Relaxed point defects in Bi2S3 (Pnma)

Each is one defect in a periodic cell, named by the atoms that it adds and removes. Nearby atoms may have rearranged, and its site needn't be the most stable one. Unless it was free, the lattice is the bulk crystal's, which may come from another functional.

Pb in place of one Bi atom (Bi47PbS72, charge -1), relaxed in r2SCAN+rVV10:
120
Lattice="-11.3604 0 11.0757 11.3604 0 11.0757 0 11.962 11.0757" pbc="T T T"
Pb 0.062 1.004 1.906
S 2.51 0.995 3.406
S -0.54 3.018 4.143
Bi 1.873 2.965 5.15
Bi -1.793 0.999 5.871
S 4.339 0.994 6.195
S 0.588 0.996 6.958
S 0.575 4.999 6.983
S -2.41 2.987 7.665
S 3.268 2.994 8.931
Bi -0.13 2.986 9.13
Bi -0.142 6.97 9.129
S -5.109 0.994 9.649
S 6.253 0.995 9.644
S -5.107 4.974 9.639
S -1.367 0.995 10.439
S -1.371 4.979 10.439
S -1.39 8.974 10.442
Bi -7.505 0.993 10.718
Bi 3.858 0.996 10.712
Bi 3.855 4.991 10.716
Bi -3.837 2.987 11.422
Bi 7.518 2.991 11.425
Bi -3.843 6.97 11.42
S 1.44 10.87 11.627
S 1.394 2.991 11.704
S 1.398 6.968 11.697
S -6.233 2.99 12.492
S 5.124 2.995 12.495
S 5.129 6.981 12.495
Bi 0.154 1.001 13.005
Bi 0.159 4.992 13.009
Bi 0.181 8.993 12.966
S -3.245 0.996 13.21
S 8.115 0.995 13.204
S -3.235 4.979 13.209
S 8.122 4.986 13.205
S -3.238 8.966 13.204
S 2.443 0.995 14.473
S -8.903 4.978 14.465
S 2.444 4.983 14.474
S 2.457 8.973 14.465
Bi -5.556 1.002 14.681
Bi 5.83 1.002 14.672
Bi -5.524 4.994 14.677
Bi 5.841 4.991 14.669
Bi -5.52 8.975 14.668
Bi 5.838 8.972 14.677
S -0.547 2.988 15.178
S -0.543 6.976 15.188
S -0.539 10.938 15.219
S -4.296 2.993 15.97
S 7.083 2.99 15.963
S -4.284 6.982 15.975
S 7.077 6.978 15.977
S -4.276 10.97 15.963
Bi 1.875 10.987 16.226
Bi 1.836 2.988 16.259
Bi -9.521 6.966 16.256
Bi 1.841 6.984 16.256
Bi -1.821 0.999 16.98
Bi -1.821 4.987 16.963
Bi 9.564 4.976 16.957
Bi -1.798 8.982 16.956
S 4.319 0.993 17.24
S -7.044 4.984 17.245
S 4.315 4.973 17.24
S -7.045 8.974 17.24
S 4.317 8.965 17.244
S 0.575 0.997 18.038
S 0.572 4.988 18.033
S 0.575 8.955 18.056
Bi -5.789 2.994 18.545
Bi 5.563 2.986 18.542
Bi -5.813 6.981 18.546
Bi 5.547 6.962 18.547
Bi 5.571 10.949 18.544
Bi -5.796 10.955 18.54
S -2.427 3.003 18.74
S -2.423 6.969 18.748
S 8.938 6.99 18.748
S -2.41 10.973 18.74
S 3.276 2.982 19.99
S -8.108 6.981 20.002
S 3.251 6.975 20.002
S -8.083 10.972 19.99
S 3.268 10.962 20.007
Bi -0.122 2.992 20.237
Bi -0.143 6.976 20.204
Bi -0.13 10.96 20.206
S -5.112 4.994 20.727
S -5.108 8.979 20.716
S 6.247 8.959 20.727
S -1.406 0.994 21.44
S -1.389 4.978 21.518
S -1.372 8.973 21.515
Bi 3.836 4.96 21.789
Bi -7.525 8.991 21.79
Bi 3.853 8.961 21.791
Bi -3.842 6.986 22.496
Bi -3.836 10.969 22.499
Bi 7.519 10.964 22.5
S 1.438 3.095 22.702
S 1.398 6.991 22.773
S 1.394 10.967 22.78
S 5.129 6.975 23.571
S -6.233 10.964 23.567
S 5.125 10.962 23.569
Bi 0.179 4.974 24.044
Bi 0.158 8.973 24.084
S -3.234 8.973 24.285
S 2.443 8.968 25.551
S -0.544 6.982 26.264
S -0.547 10.968 26.255
S -4.294 10.967 27.046
Bi 1.836 10.965 27.335
Bi -1.822 8.972 28.04
S 0.572 8.967 29.109
S -2.427 10.959 29.815
Bi -0.122 10.952 31.311

Pb in place of one Bi atom (Bi47PbS72, atomic moments summing to 0.7 μB), relaxed in r2SCAN+rVV10:
120
Lattice="-11.3604 0 11.0757 11.3604 0 11.0757 0 11.962 11.0757" pbc="T T T"
Pb 0.149 0.993 1.891
S 2.494 0.991 3.394
S -0.546 2.985 4.094
Bi 1.849 2.975 5.152
Bi -1.812 0.994 5.879
S 4.316 0.998 6.166
S 0.576 0.992 6.953
S 0.576 4.974 6.955
S -2.417 2.986 7.667
S 3.26 2.988 8.932
Bi -0.129 2.977 9.133
Bi -0.131 6.952 9.129
S -5.103 0.992 9.639
S 6.25 0.993 9.648
S -5.102 4.977 9.635
S -1.366 0.985 10.435
S -1.369 4.968 10.439
S -1.376 8.951 10.426
Bi -7.487 0.993 10.717
Bi 3.858 0.992 10.716
Bi 3.865 4.98 10.714
Bi -3.833 2.99 11.416
Bi 7.52 2.992 11.423
Bi -3.841 6.969 11.418
S 1.435 10.886 11.648
S 1.394 2.99 11.701
S 1.398 6.959 11.696
S -6.223 2.985 12.493
S 5.133 2.985 12.499
S 5.135 6.973 12.498
Bi 0.157 0.998 13.005
Bi 0.158 4.983 13.007
Bi 0.173 8.974 12.962
S -3.229 0.993 13.199
S 8.116 0.992 13.202
S -3.23 4.98 13.205
S 8.126 4.984 13.202
S -3.235 8.96 13.204
S 2.453 0.991 14.463
S -8.911 4.982 14.462
S 2.45 4.977 14.466
S 2.445 8.962 14.463
Bi -5.518 0.995 14.671
Bi 5.839 0.994 14.676
Bi -5.516 4.981 14.674
Bi 5.842 4.987 14.675
Bi -5.519 8.966 14.671
Bi 5.842 8.971 14.672
S -0.541 2.984 15.189
S -0.547 6.967 15.185
S -0.549 10.956 15.167
S -4.278 2.986 15.978
S 7.081 2.987 15.972
S -4.284 6.971 15.979
S 7.076 6.977 15.979
S -4.278 10.957 15.969
Bi -9.52 6.969 16.246
Bi 1.842 6.972 16.248
Bi 1.85 10.974 16.227
Bi 1.852 2.981 16.251
Bi -1.811 0.99 16.978
Bi -1.808 4.982 16.973
Bi 9.549 4.976 16.955
Bi -1.811 8.966 16.959
S 4.316 0.994 17.242
S -7.049 4.983 17.236
S 4.313 4.982 17.239
S -7.047 8.968 17.236
S 4.31 8.969 17.236
S 0.58 0.992 18.041
S 0.58 4.97 18.049
S 0.575 8.968 18.032
Bi -5.809 2.987 18.541
Bi 5.555 2.988 18.538
Bi -5.815 6.974 18.543
Bi 5.546 6.97 18.544
Bi -5.804 10.954 18.535
Bi 5.549 10.959 18.539
S 8.935 6.969 18.749
S -2.417 10.961 18.742
S -2.419 2.98 18.762
S -2.425 6.973 18.752
S 3.268 2.984 20.005
S -8.104 6.973 20.005
S 3.255 6.976 20.005
S -8.089 10.965 20.004
S 3.26 10.962 20.006
Bi -0.103 2.997 20.225
Bi -0.129 6.979 20.203
Bi -0.128 10.955 20.207
S -5.105 4.984 20.715
S -5.103 8.973 20.713
S 6.255 8.968 20.715
S -1.374 0.983 21.503
S -1.377 4.983 21.505
S -1.367 8.963 21.511
Bi 3.857 4.976 21.793
Bi -7.506 8.971 21.794
Bi 3.866 8.967 21.788
Bi -3.839 6.98 22.493
Bi -3.831 10.96 22.492
Bi 7.521 10.955 22.5
S 1.429 3.067 22.727
S 1.397 6.993 22.772
S 1.394 10.968 22.776
S 5.134 6.972 23.574
S -6.221 10.962 23.567
S 5.134 10.962 23.574
Bi 0.171 4.983 24.045
Bi 0.157 8.975 24.079
S -3.23 8.966 24.28
S 2.45 8.965 25.539
S -0.55 6.981 26.259
S -0.542 10.959 26.263
S -4.277 10.957 27.053
Bi 1.852 10.96 27.324
Bi -1.81 8.963 28.051
S 0.581 8.975 29.122
S -2.42 10.966 29.836
Bi -0.098 10.93 31.299

One Bi vacancy (Bi23S36, net moment 1 μB), relaxed in r2SCAN+D4:
59
Lattice="0 0 11.0997 11.4253 0 0 11.4253 11.9663 11.0997" pbc="T T T"
S 8.142 1.019 2.091
S 2.311 1.458 2.943
Bi 5.904 1.039 3.489
S 10.767 3.054 4.181
S 7.051 3.005 4.917
Bi 13.127 3.046 5.229
Bi 9.565 0.92 5.814
Bi 9.56 4.991 5.878
S 4.195 1.011 6.073
S 15.687 5.04 6.143
S 11.94 0.996 6.92
S 11.953 5.011 6.976
Bi 5.373 2.984 7.394
Bi 16.943 7.016 7.485
S 8.918 2.964 7.651
S 9.023 7.029 7.701
S 14.642 7.011 8.927
Bi 11.132 2.894 8.977
S 3.126 3.016 9.004
Bi 11.248 6.914 9.26
S 6.266 1.033 9.601
S 6.222 5.003 9.614
S 17.683 9.024 9.6
S 10.122 4.898 10.492
S 10 8.996 10.466
S 10.221 1.018 10.589
Bi 3.887 1.02 10.685
Bi 15.296 5.092 10.698
Bi 15.208 9.078 10.709
Bi 7.549 2.985 11.419
Bi 7.481 7.022 11.389
Bi 18.952 10.971 11.398
S 12.942 10.734 11.594
S 12.742 6.921 11.777
S 12.883 2.309 12.472
S 5.168 3.02 12.478
S 16.551 6.993 12.496
S 16.565 10.974 12.48
Bi 11.58 9.028 12.934
S 8.145 5.009 13.187
Bi 11.498 4.963 13.246
S 19.524 8.983 13.184
S 13.844 4.984 14.494
S 13.822 8.958 14.505
Bi 5.898 5.02 14.675
Bi 17.271 8.993 14.665
S 10.836 6.892 15.154
S 10.803 10.98 15.206
S 18.496 10.988 15.948
S 7.078 7.012 16
Bi 13.238 6.945 16.243
Bi 13.075 10.767 16.377
Bi 9.509 9.066 17.037
S 15.722 8.998 17.254
S 11.998 8.973 17.984
Bi 16.955 11.005 18.503
S 20.398 10.985 18.771
S 14.694 11.009 19.987
Bi 11.364 10.988 20.459

One Bi vacancy (Bi23S36, net moment 1 μB), relaxed in r2SCAN+rVV10:
59
Lattice="0 0 11.0762 11.3613 0 0 11.3613 11.9616 11.0762" pbc="T T T"
S 8.109 1.015 2.097
S 2.3 1.452 2.939
Bi 5.853 1.035 3.474
S 10.702 3.056 4.171
S 7.012 2.999 4.904
Bi 13.069 3.048 5.219
Bi 9.494 0.929 5.799
Bi 9.49 4.996 5.863
S 4.167 1.007 6.058
S 15.6 5.034 6.133
S 11.875 0.997 6.906
S 11.888 5.014 6.963
Bi 5.36 2.977 7.379
Bi 16.875 7.01 7.472
S 8.854 2.966 7.641
S 8.958 7.03 7.69
S 14.551 7.003 8.898
Bi 11.084 2.898 8.952
S 3.094 3.01 8.98
Bi 11.204 6.917 9.238
S 6.236 1.028 9.579
S 6.193 4.994 9.593
S 17.587 9.019 9.578
S 9.942 8.997 10.44
S 10.066 4.901 10.469
S 10.171 1.028 10.576
Bi 3.849 1.012 10.662
Bi 15.195 5.085 10.676
Bi 15.106 9.066 10.688
Bi 7.525 2.978 11.392
Bi 7.457 7.014 11.366
Bi 18.864 10.963 11.376
S 12.867 10.744 11.583
S 12.675 6.926 11.751
S 12.8 2.303 12.443
S 5.136 3.016 12.451
S 16.455 6.987 12.471
S 16.469 10.965 12.456
Bi 11.494 9.03 12.914
S 8.111 5.003 13.167
Bi 11.418 4.959 13.215
S 19.426 8.976 13.165
S 13.778 4.985 14.454
S 13.757 8.956 14.467
Bi 5.842 5.014 14.643
Bi 17.152 8.986 14.633
S 10.769 6.898 15.124
S 10.739 10.979 15.169
S 18.394 10.981 15.912
S 7.041 7.005 15.964
Bi 13.178 6.946 16.212
Bi 13.018 10.769 16.343
Bi 9.444 9.067 16.994
S 15.635 8.989 17.22
S 11.934 8.974 17.952
Bi 16.881 10.997 18.467
S 20.27 10.989 18.739
S 14.599 10.999 19.936
Bi 11.313 10.991 20.409
